Relaxed structures: Fm-3m Ar(110) on P-31m BaSb2O6(10-12)

3 cells of Ar(110) on 1 of BaSb2O6(10-12), with [001] along [1-210]; the film is strained by +2.6% and −1.1% in the plane and −0.7% along its normal. The learned potential PET-MAD placed the film on the substrate, for up to three pairs of terminations. DFT then relaxed up to 6 Å on each side of the interface, with the rest of the substrate held and the rest of the film rigid, and the same atoms of each slab alone.

The interface (Ar30Ba8O48Sb16), relaxed in r2SCAN+rVV10:
102
Lattice="5.3134 0 0 0 10.8561 0 0 0 51.84" pbc="T T F"
O 3.589 7.866 6.545
O 2.026 0.107 6.779
Sb 2.525 9.164 7.329
O 4.271 1.929 7.572
Ba 2.63 5.605 7.824
O 1.647 2.902 8.142
O 1.196 8.096 8.095
Sb 2.659 1.177 8.407
O 3.315 10.125 8.838
O 4.701 4.423 9.1
Sb 5.296 2.485 9.178
O 1.019 0.794 9.481
O 3.656 1.75 10.065
O 1.655 5.806 10.134
Ba 0.086 9.241 10.184
O 4.281 6.736 10.663
Sb 5.306 5.031 10.925
O 0.608 3.155 10.988
O 2.041 8.22 11.636
Sb 2.66 6.333 11.771
O 3.678 4.64 12.02
Ba 2.657 2.208 12.573
O 1.021 5.542 12.585
O 4.292 9.729 12.561
O 1.636 10.632 13.126
Sb 2.657 8.936 13.386
O 3.271 7.041 13.523
O 4.699 1.275 14.063
Sb 0 10.236 14.2
O 1.021 8.541 14.461
O 1.636 2.774 15.002
Ba 0 6.109 15.014
O 3.678 9.443 15.026
O 4.292 3.677 15.566
Sb 0 1.981 15.827
O 0.615 0.086 15.964
O 2.042 5.176 16.504
Sb 2.657 3.281 16.641
O 3.678 1.585 16.902
O 4.292 6.675 17.442
O 1.021 2.488 17.466
Ba 2.657 10.01 17.454
O 1.636 7.578 18.007
Sb 2.657 5.882 18.268
O 3.271 3.987 18.404
O 4.699 9.077 18.945
Sb 0 7.182 19.081
O 1.021 5.486 19.342
Ba 0 3.054 19.895
O 3.678 6.389 19.907
O 1.636 10.576 19.883
O 4.279 0.619 20.451
Sb 5.307 9.788 20.695
O 0.606 7.899 20.831
Sb 2.659 0.225 21.548
O 2.039 2.095 21.48
O 3.692 9.385 21.808
Ba 2.58 6.878 22.278
O 1.003 10.298 22.332
O 4.294 3.514 22.393
O 1.624 4.46 22.981
Sb 2.658 2.775 23.28
O 3.256 0.839 23.371
O 4.662 5.995 23.641
Sb 5.293 4.077 24.043
O 0.996 2.361 24.316
O 1.49 7.986 24.386
Ba 0.034 10.515 24.674
O 3.684 3.329 24.88
Sb 0.166 6.922 25.158
O 0.608 5.102 25.691
O 4.431 8.203 25.974
Ar 2.378 2.318 27.72
Ar 2.209 9.602 27.876
Ar 2.609 6.012 27.983
Ar 5.17 4.127 29.573
Ar 4.973 0.542 29.756
Ar 5.088 7.762 29.787
Ar 2.355 0.392 32.115
Ar 2.455 4.019 32.052
Ar 2.421 7.631 32.139
Ar 5.068 2.211 33.884
Ar 5.068 5.829 33.884
Ar 5.068 9.448 33.884
Ar 2.411 0.401 35.702
Ar 2.411 4.02 35.702
Ar 2.411 7.639 35.702
Ar 5.068 2.211 37.52
Ar 5.068 5.829 37.52
Ar 5.068 9.448 37.52
Ar 2.411 0.401 39.338
Ar 2.411 4.02 39.338
Ar 2.411 7.639 39.338
Ar 5.054 2.201 41.294
Ar 5.054 5.82 41.294
Ar 5.054 9.439 41.294
Ar 2.372 0.383 43.218
Ar 2.372 4.002 43.218
Ar 2.372 7.62 43.218
Ar 5.029 2.201 45.093
Ar 5.029 5.819 45.093
Ar 5.029 9.438 45.093

The strained slab of Fm-3m Ar(110) alone (Ar30), relaxed in r2SCAN+rVV10:
30
Lattice="5.3134 0 0 0 10.8561 0 0 0 30.24" pbc="T T F"
Ar 2.382 0.326 6.669
Ar 2.373 3.952 6.666
Ar 2.379 7.564 6.663
Ar 5.038 2.118 8.545
Ar 5.044 5.746 8.553
Ar 5.036 9.36 8.555
Ar 2.403 0.356 10.472
Ar 2.402 3.96 10.454
Ar 2.401 7.588 10.473
Ar 5.086 2.214 12.368
Ar 5.086 5.833 12.368
Ar 5.086 9.452 12.368
Ar 2.429 0.405 14.186
Ar 2.429 4.024 14.186
Ar 2.429 7.643 14.186
Ar 5.086 2.214 16.004
Ar 5.086 5.833 16.004
Ar 5.086 9.452 16.004
Ar 2.429 0.405 17.822
Ar 2.429 4.024 17.822
Ar 2.429 7.643 17.822
Ar 5.072 2.205 19.778
Ar 5.072 5.824 19.778
Ar 5.072 9.443 19.778
Ar 2.389 0.387 21.702
Ar 2.389 4.005 21.702
Ar 2.389 7.624 21.702
Ar 5.047 2.204 23.577
Ar 5.047 5.823 23.577
Ar 5.047 9.442 23.577
